Relaxed structures: amorphous Si43Ge5Se45S7

A learned potential made each cell by melting and quenching, and DFT then relaxed it at 0 K.

A cell of the glass, with its volume free (5 Ge, 7 S, 45 Se and 43 Si atoms), relaxed in r2SCAN+rVV10:
100
Lattice="14.0109 0 0 0 14.0109 0 0 0 14.0109" pbc="T T T"
Ge 6.526 3.965 0.001
Se 2.25 3.926 0.243
Se 2.094 7.617 0.367
Si 10.974 13.4 0.463
Si 7.483 13.805 0.735
Si 9.393 1.093 0.828
S 5.436 5.941 0.753
Se 13.635 11.209 0.922
Si 5.258 0.489 1.091
Se 0.936 0.591 1.317
S 9.256 5.023 1.299
Si 10.455 6.826 1.469
Si 9.953 11.517 1.535
Se 5.115 2.665 1.613
Si 12.695 0.49 1.663
Se 12.6 6.312 1.779
Se 12.286 2.714 2.024
Si 3.225 11.656 2.081
Se 7.863 12.161 2.304
Si 1.001 12.512 2.284
Si 10.245 2.092 2.808
S 9.232 8.049 2.753
Se 4.435 13.409 2.96
Si 9.214 4.15 3.278
Se 3.9 7.551 3.431
Si 11.236 11.244 3.468
Se 12.706 9.512 3.69
Si 3.694 9.836 3.653
Si 12.251 13.366 3.657
Se 7.219 4.209 4.274
Se 5.84 10.376 4.372
Se 0.356 12.883 4.483
Se 10.564 0.653 4.617
Se 0.667 6.1 4.731
Si 9.768 7.441 4.742
Se 10.611 5.232 4.866
Si 2.376 7.579 5.141
Se 2.004 9.845 5.199
S 9.987 10.859 5.193
Si 11.233 9.129 5.372
Se 5.476 1.352 5.613
Si 8.384 5.076 6.244
Se 8.033 7.423 6.152
Si 5.367 10.983 6.458
S 3.644 12.255 6.766
Si 1.124 5.521 6.899
Si 5.019 13.814 7.194
Se 2.882 6.965 7.269
Se 6.993 12.449 7.325
Se 12.113 8.526 7.382
S 1.727 3.541 7.46
Si 6.213 2.301 7.588
Se 8.428 1.869 7.692
Se 5.603 4.496 7.816
Se 5.682 9.253 7.86
S 13.736 11.623 7.967
Se 11.79 0.38 8.083
Si 9.661 3.873 8.156
Se 13.275 5.669 8.234
Se 10.078 11.473 8.468
Si 12.106 10.415 8.651
Se 4.834 1.057 9.032
Si 0.619 4.107 9.229
Si 6.703 10.842 9.186
Si 13.263 13.221 9.363
Ge 11.142 2.152 9.603
Si 6.376 4.788 9.967
Se 8.784 8.105 10.019
Si 8.852 10.373 10.048
Se 0.913 0.639 10.099
Se 8.59 4.624 10.254
Si 13.442 2.439 10.391
Se 5.453 6.84 10.541
Se 1.254 7.714 10.536
Se 4.957 11.048 10.613
Se 7.724 0.205 10.798
Si 1.69 5.472 10.846
Se 12.349 9.791 10.819
Si 12.851 12.009 11.346
Si 9.912 0.93 11.355
Se 5.137 3.507 11.512
Si 3.878 5.484 11.612
Ge 2.98 8.493 12.117
Si 9.325 11.387 12.093
Ge 7.896 7.216 12.17
Si 10.953 13.021 12.199
Se 2.15 10.946 12.305
Se 13.073 3.263 12.505
Si 7.558 12.812 12.632
Si 5.863 11.219 12.722
Si 0.63 4.908 12.879
Se 9.638 2.493 13.037
Si 0.446 12.466 13.022
Se 3.924 14.002 13.279
Se 10.342 7.956 13.426
Ge 13.698 7.11 13.572
Se 6.935 9.295 13.7
Si 3.783 11.748 13.749
Si 3.519 5.781 13.91
Si 9.248 9.956 13.879

A cell of the glass, with its volume free (5 Ge, 7 S, 45 Se and 43 Si atoms), relaxed in r2SCAN+rVV10:
100
Lattice="14.277 0 0 0 14.277 0 0 0 14.277" pbc="T T T"
Se 0.916 9.59 0.064
Si 6.786 10.335 0.224
Se 8.223 1.111 0.262
Si 13.731 5.086 0.282
Se 3.24 5.708 0.371
Si 10.359 5.71 0.525
Si 5 8.793 0.544
Ge 5.713 12.469 0.489
Si 12.274 6.981 0.55
Si 3.081 10.173 0.607
Se 8.509 7.037 0.74
S 2.249 13.698 0.704
Se 11.558 2.268 1.265
Se 9.686 12.181 1.391
Si 8.319 13.96 2.02
Si 8.324 10.409 2.06
Se 1.768 2.71 2.177
Si 10.754 4.185 2.311
Si 0.168 4.362 2.414
Si 9.431 8.229 2.487
Se 11.807 8.215 2.455
Se 14.048 11.764 2.479
Si 1.862 12.609 2.548
Se 5.455 8.07 2.719
Si 6.306 12.978 2.731
Se 3.321 10.863 2.792
Ge 8.625 3.556 3.124
Se 1.514 7.955 3.077
Se 5.225 2.233 3.379
Se 13.608 0.607 3.565
Si 8.745 1.219 3.701
Si 12.508 4.189 3.815
Ge 7.088 5.503 3.829
Si 1.393 5.788 3.793
Se 7.121 11.151 3.888
Si 3.564 7.635 3.994
Si 4.93 0.06 4.13
Si 1.312 1.678 4.155
Se 3.601 5.356 4.257
Se 8.916 7.151 4.438
Si 2.593 14.013 4.366
Se 10.982 12.753 4.571
Ge 13.682 12.607 4.814
Si 6.895 1.849 4.91
Ge 12.285 2.079 4.961
Si 10.382 0.657 5.227
Se 14.047 9.284 5.485
Se 12.486 5.644 5.581
Se 8.002 3.784 5.674
Si 0.464 5.267 5.851
Se 3.674 8.902 5.943
Se 5.891 0.285 6.235
Si 0.919 2.909 6.18
Se 2.027 13.183 6.464
Si 1.544 8.561 6.762
Si 10.675 12.424 6.844
Se 9.126 10.796 6.958
Se 13.312 1.982 7.086
Se 9.926 0.231 7.446
S 2.617 2.535 7.449
Se 1.273 6.441 7.632
Si 13.319 9.891 7.578
Se 12.702 12.101 7.863
Si 2.314 0.542 8.207
Se 11.727 8.334 8.154
Se 1.118 9.856 8.619
Si 9.974 9.694 8.779
S 4.081 14.191 9.183
Se 8.267 8.274 9.407
Se 0.454 0.295 9.663
Se 0.079 4.139 10.124
Se 10.696 11.166 10.334
Se 6.749 9.761 10.477
S 3.585 4.449 10.588
Se 6.612 2.611 10.772
Si 0.039 2.074 11.105
Si 3.415 0.156 11.259
Se 13.791 8.253 11.297
Si 1.763 4.301 11.673
Se 3.329 8.24 11.658
S 10.427 7.807 11.794
Se 8.026 12.815 11.769
Si 5.228 4 11.922
S 3.51 12.264 11.864
Si 5.417 1.112 12.132
Se 12.285 1.662 12.084
Si 10.045 9.879 12.117
Se 6.294 5.993 12.387
Si 7.829 10.593 12.376
Si 1.295 8.053 12.707
Se 1.486 2.351 12.834
Se 10.264 4.459 12.901
Si 12.167 8.335 12.926
Si 4.505 7.087 13.298
Si 6.855 13.986 13.33
Si 1.335 5.837 13.359
Si 12.176 3.396 13.624
S 11.533 10.288 13.596
Se 4.798 2.722 13.732
Si 3.509 12.251 13.966

A cell of the glass, with its volume free (5 Ge, 7 S, 45 Se and 43 Si atoms), relaxed in r2SCAN+rVV10:
100
Lattice="13.8676 0 0 0 13.8676 0 0 0 13.8676" pbc="T T T"
Si 13.527 6.496 0.044
Si 4.841 8.774 0.003
Ge 2.391 9.11 0.133
Se 12.843 10.161 0.118
Se 2.788 11.514 0.074
Si 1.336 1.218 0.442
Si 11.852 8.108 0.388
Se 8.094 5.038 0.597
Se 9.198 1.348 0.689
Se 2.243 3.313 0.84
Se 8.312 10.749 1.338
Se 1.204 6.333 1.694
Se 11.135 12.667 1.736
Si 8.209 3.079 1.782
Si 4.925 7.685 2.047
Si 1.939 11.526 2.14
Se 4.724 5.41 2.19
Se 10.497 7.995 2.244
Si 0.056 10.092 2.178
Si 1.521 13.82 2.492
Si 9.945 0.535 2.698
Se 6.268 2.218 2.822
Se 5.303 11.721 2.841
Si 0.25 7.826 3.126
Se 7.01 8.02 3.077
Si 7.093 10.375 3.212
Si 12.396 11.575 3.293
Si 9.506 3.887 3.58
Si 3.399 10.841 3.825
Si 11.959 7.422 3.921
Se 13.485 13.686 3.892
Se 10.923 2.123 4.026
Ge 3.795 8.507 3.968
S 8.54 13.453 3.992
Se 2.729 1.149 4.062
Se 0.474 4.197 4.202
Si 5.448 5.497 4.445
Si 7.1 0.999 4.686
Si 10.686 5.58 4.83
Si 7.613 4.447 4.929
Si 1.778 7.671 4.89
S 11.222 10.979 4.916
Si 5.816 7.722 5.227
S 7.878 10.525 5.207
Si 2.028 5.399 5.48
Si 12.275 9.174 5.515
Si 1.197 0.396 5.601
S 3.97 4.471 5.656
Se 8.725 6.299 5.862
Se 5.643 13.558 5.95
Si 2.602 10.961 6.028
Si 0.775 9.401 6.176
Se 7.458 2.566 6.304
Si 13.593 3.794 6.294
Si 6.294 11.331 6.482
Se 11.451 4.461 6.701
Ge 4.559 9.493 6.796
Se 13.756 1.613 7.005
Se 1.988 12.868 7.163
Se 11.086 8.566 7.373
Se 1.137 5.062 7.556
S 12.167 12.08 7.821
Se 7.525 11.534 8.438
Se 0.655 9.318 8.486
Si 12.336 10.052 8.543
Se 7.575 6.807 9.409
Se 4.637 9.247 9.446
S 7.013 3.353 9.549
Se 4.071 1.663 9.632
Se 3.842 5.65 9.609
Si 12.25 12.431 9.917
Si 5.453 7.205 10.178
Si 6.216 10.823 10.192
Se 13.094 6.355 10.352
Se 0.447 2.678 10.495
Se 11.215 0.496 10.562
Se 11.517 10.385 10.637
Se 10.068 4.331 10.695
Si 7.848 4.934 10.713
Se 0.47 12.749 10.772
Si 5.993 2.046 10.882
Se 4.561 12.057 11.095
Si 2.53 2.135 11.231
Si 13.325 0.804 11.404
Se 7.326 0.458 11.613
Se 1.599 9.021 11.63
Se 7.729 10 11.643
Si 11.417 5.78 11.847
Si 3.045 5.915 11.802
Si 0.851 6.92 11.914
Si 5.087 6.953 12.466
Se 2.629 0.358 12.643
Se 10.311 7.659 12.585
Si 3.216 3.77 12.686
Si 6.575 5.092 12.728
S 5.398 3.195 12.8
Ge 5.542 13.097 13.143
Se 12.292 4.597 13.597
Ge 6.421 10.694 13.603
Se 13.027 1.037 13.668

A cell of the glass, with its volume free (5 Ge, 7 S, 45 Se and 43 Si atoms), relaxed in r2SCAN+rVV10:
100
Lattice="13.8235 0 0 0 13.8235 0 0 0 13.8235" pbc="T T T"
Se 3.5 7.72 0.024
Si 9.8 8.945 0.048
Si 6.228 2.828 0.175
S 1.147 12.461 0.348
Se 6.949 6.576 0.441
Si 12.834 12.615 0.478
Se 4.729 1.115 0.565
Ge 1.226 0.857 0.669
Si 7.6 8.757 0.788
Se 2.17 4.076 0.924
Se 9.295 12.308 0.987
Si 11.456 2.75 1.262
Se 11.3 9.026 1.778
Se 7.052 3.594 2.14
Se 9.93 1.681 2.496
Se 12.839 4.016 2.524
Si 10.337 10.972 2.57
Si 12.141 12.432 2.829
Se 0.637 7.127 2.932
Se 3.244 9.813 2.943
Se 1.523 1.143 3.011
Se 4.271 6.183 3.143
Si 7.37 9.031 3.111
Se 6.881 0.01 3.335
Si 11.609 0.71 3.72
Si 2.708 7.747 3.739
Si 13.508 2.251 3.831
Si 6.526 2.157 3.912
Se 7.935 6.919 3.885
Si 5.344 10.013 3.914
Se 8.821 10.533 4.2
Se 13.629 11.833 4.517
Si 5.842 6.611 4.774
Se 4.581 2.868 4.916
Si 5.994 12.111 4.949
Si 0.192 6.971 5.193
Se 3.778 12.962 5.209
Se 7.989 3.251 5.36
Se 10.479 0.016 5.577
Se 0.779 3.106 5.664
Si 6.051 4.389 5.824
Se 12.327 8.429 5.787
Se 5.334 8.626 5.84
Se 2.244 7.604 5.978
Si 12.265 12.558 6.237
Si 13.395 4.973 6.3
Se 11.212 4.415 6.585
Si 4.537 13.461 7.253
Se 6.848 0 7.442
Se 13.694 0.001 7.444
S 11.277 11.081 7.405
Si 12.775 9.57 7.731
Ge 7.133 6.809 8.025
Se 1.111 10.372 8.048
Se 5.872 4.628 8.124
S 0.504 5.735 8.102
Se 3.537 1.407 8.212
Se 7.878 10.308 8.248
S 4.469 11.646 8.438
Si 11.014 4.814 8.848
Si 6.504 12.062 8.846
Se 9.123 1.764 8.879
Si 9.131 6.049 9.269
Si 12.999 0.084 9.63
Si 12.805 6.154 9.569
Si 12.169 8.468 9.716
Ge 7.09 2.89 9.766
Se 2.359 3.87 9.916
Ge 5.082 1.168 10.113
S 12.835 2.174 10.052
Si 10.76 2.809 10.114
Se 2.261 7.516 10.243
Si 9.944 7.976 10.32
Si 7.997 9.263 10.254
Si 1.041 11.065 10.275
Se 6.172 7.706 10.355
Se 11.084 12.986 10.517
S 0.908 13.203 10.678
Si 8.249 4.746 10.947
Se 6.875 12.744 11.004
Si 3.78 2.821 11.345
Si 1.769 5.554 11.307
Si 13.133 9.885 11.359
Se 3.024 10.695 11.417
Se 13.348 5.39 11.686
Si 7.713 10.852 11.906
Si 6.725 6.07 12.032
Si 9.562 3.254 12.159
Si 2.241 8.688 12.196
Si 11.851 11.651 12.233
Se 10.296 7.215 12.484
Ge 5.078 4.444 12.55
Se 7.969 1.697 12.83
Si 9.759 11.041 12.974
Si 3.099 5.544 13.242
Se 0.208 8.898 13.211
Si 2.932 2.265 13.491
Se 6.226 10.261 13.547
Se 12.714 1.185 13.703
S 10.638 4.188 13.784

A cell of the glass, with its volume free (5 Ge, 7 S, 45 Se and 43 Si atoms), relaxed in r2SCAN+rVV10:
100
Lattice="13.9481 0 0 0 13.9481 0 0 0 13.9481" pbc="T T T"
Si 7.954 1.674 0.117
Se 2.494 0.742 0.21
Si 4.607 1.52 0.225
Se 6.372 0.062 0.454
Se 2.678 5.087 0.584
Si 2.703 8.675 0.729
Ge 2.948 11.055 0.704
Se 0.607 11.636 0.821
Se 11.187 10.931 0.943
Si 0.567 5.865 1.124
Se 9.135 7.648 1.074
Se 4.903 8.111 1.12
Se 7.334 10.938 1.414
S 8.337 3.196 1.591
Se 13.107 1.859 1.701
Si 9.329 9.844 1.664
Ge 4.55 2.493 2.332
Si 13.459 4.055 2.316
Si 1.328 7.681 2.569
Si 3.126 4.305 2.684
Si 6.663 3.406 2.938
Si 3.968 11.337 2.87
Se 11.596 5.037 3.203
Si 4.623 9.104 3.191
Se 6.52 5.679 3.265
S 13.638 8.926 3.446
Si 7.56 10.773 3.681
Se 1.905 11.764 3.78
Se 12.603 12.92 3.811
Si 13.112 1.207 3.927
Si 1.199 3.776 3.895
Se 9.713 10.083 3.891
Si 4.368 5.624 4.132
Ge 3.951 1.078 4.2
Si 3.085 7.666 4.202
Si 4.998 12.816 4.387
Se 7.303 12.887 4.522
Se 6.397 9.05 4.621
Se 1.455 1.626 4.816
S 7.203 2.419 4.779
Si 12.412 5.359 5.313
Ge 11.247 1.985 5.362
Se 0.795 5.381 5.454
Si 13.054 8.661 5.511
Si 5.237 2.464 5.662
S 11.515 7.219 5.881
Si 2.415 11.189 5.911
Si 12.817 12.469 6.076
Se 4.361 4.529 6.19
Si 2.518 8.802 6.225
Se 11.846 10.435 6.423
Se 4.498 11.926 6.455
Se 11.709 3.875 6.841
Se 0.966 12.618 7.006
Si 11.724 0.35 7.149
Se 0.576 8.131 7.16
S 5.374 1.191 7.401
S 4.068 8.064 7.511
Se 8.307 3.496 7.874
Se 9.573 13.568 7.892
Se 7.425 6.88 8.385
Si 6.498 2.424 8.659
Se 1.226 3.893 9.243
Si 12.768 0.788 9.265
Si 7.374 4.893 9.442
Se 5.23 4.098 9.51
Si 3.831 8.932 9.477
Se 2.306 10.614 9.495
Se 9.355 9.5 9.653
Se 12.638 12.423 9.692
Se 5.803 10.089 9.759
Si 9.652 0.489 10
Si 7.354 8.46 10.044
Se 11.121 2.184 10.194
Se 13.173 8.871 10.219
Se 2.629 0.523 10.256
Si 0.748 1.942 10.256
Se 7.222 0.946 10.399
Se 3.356 7.207 10.907
Ge 13.46 4.69 10.98
Si 0.975 9.977 11.273
Se 8.378 4.414 11.482
Si 9.515 10.032 11.848
Se 10.624 6.635 11.872
Si 12.21 12.299 11.929
S 7.024 7.565 11.973
Si 7.113 2.647 12.114
Si 10.047 13.336 12.079
Si 2.363 13.387 12.244
Se 0.054 2.609 12.303
Si 12.423 8.042 12.258
Se 8.278 11.876 12.318
Se 4.914 3.051 12.505
Si 1.927 8.153 12.493
Si 0.479 12.03 12.534
Se 3.955 11.742 12.576
Si 0.203 6.571 12.825
Si 8.971 7.985 12.765
Si 11.613 10.188 12.756
Se 10.067 0.871 13.841

A cell of the glass, with its volume free (5 Ge, 7 S, 45 Se and 43 Si atoms), relaxed in r2SCAN+rVV10:
100
Lattice="14.0048 0 0 0 14.0048 0 0 0 14.0048" pbc="T T T"
Si 13.591 6.306 0.101
Se 9.466 2.089 0.159
Si 12.05 4.568 0.271
Se 1.914 11.229 0.408
S 12.353 10.486 0.472
Si 1.869 5.949 0.556
Se 5.402 9.842 0.553
Si 2.103 13.514 0.785
Se 5.837 13.277 0.853
Si 2.96 3.852 0.957
Si 5.637 7.615 1.116
Se 7.889 7.879 1.151
Se 0.949 2.717 1.267
Si 12.25 13.961 1.619
Si 8.991 5.982 1.769
Si 3.531 10.331 1.754
Si 10.721 1.706 2.005
Se 13.232 7.648 1.959
Si 3.987 13.852 2.104
Se 7.885 4.057 2.307
Si 12.143 11.64 2.251
Si 0.455 13.992 2.426
Si 12.026 3.632 2.467
Si 1.281 6.853 2.624
S 8.629 12.839 2.944
Se 3.944 3.944 3.023
Si 2.847 8.495 3.069
Se 4.841 7.324 3.265
Si 0.203 3.327 3.388
Si 3.77 11.973 3.414
S 0.005 12.084 3.498
Se 9.986 6.86 3.603
Si 9.432 0.692 3.679
Ge 3.473 1.664 3.654
S 11.024 10.505 3.669
Si 1.108 1.343 4.222
Si 11.213 5.035 4.153
Si 0.805 5.374 4.401
Si 9.871 12.116 4.497
Si 8.188 3.694 4.558
Si 1.849 11.441 4.631
Se 7.556 1.512 4.678
S 10.968 13.889 4.984
Se 2.019 9.244 5.135
Se 5.308 11.875 5.119
S 10.126 3.681 5.435
Se 6.706 5.145 5.413
Se 12.871 5.722 5.59
Se 4.464 1.692 5.835
Se 2.516 5.644 5.943
Se 8.574 11.42 6.224
Se 0.587 0.634 6.362
Si 4.249 13.499 6.399
Se 10.609 8.395 6.52
Si 2.012 12.818 6.538
Si 10.19 10.391 7.502
Si 7.115 5.63 7.612
Se 6.665 7.872 7.587
Se 12.075 11.671 7.638
Si 8.927 7.872 7.992
Si 1.857 5.849 8.157
Se 9.23 5.67 8.469
Se 1.908 11.564 8.452
Se 5.214 13.427 8.456
Ge 9.949 1.555 8.74
Se 13.974 7.083 8.66
Se 5.847 4.169 8.815
Se 1.82 3.733 8.975
Se 3.492 7.165 9.081
Se 9.213 9.636 9.432
Si 11.465 12.75 9.585
Se 9.184 13.093 9.56
Se 12.267 0.841 9.688
Si 3.446 12.719 9.78
Si 4.839 5.671 10.193
Se 11.857 4.754 10.517
Se 2.064 0.313 10.659
Se 9.195 2.868 10.697
Si 13.707 6.091 10.719
Se 12.333 11.195 11.028
Si 1.39 4.493 11.124
Ge 6.621 1.031 11.379
Se 4.472 11.472 11.409
Se 6.134 7.06 11.496
Si 3.625 4.682 11.929
Ge 8.937 13.934 11.939
Si 10.629 1.671 12.116
S 0.427 2.816 12.073
Si 12.339 3.342 12.266
Se 13.319 7.701 12.289
Si 5.144 13.423 12.608
Ge 3.071 0.583 12.803
Si 11.569 11.912 13.054
Si 4.053 2.769 13.154
Si 4.67 6.494 13.194
Se 6.305 2.623 13.337
Se 9.347 11.983 13.337
Se 2.721 7.738 13.372
Se 12.692 13.904 13.353
Se 10.141 5.795 13.83
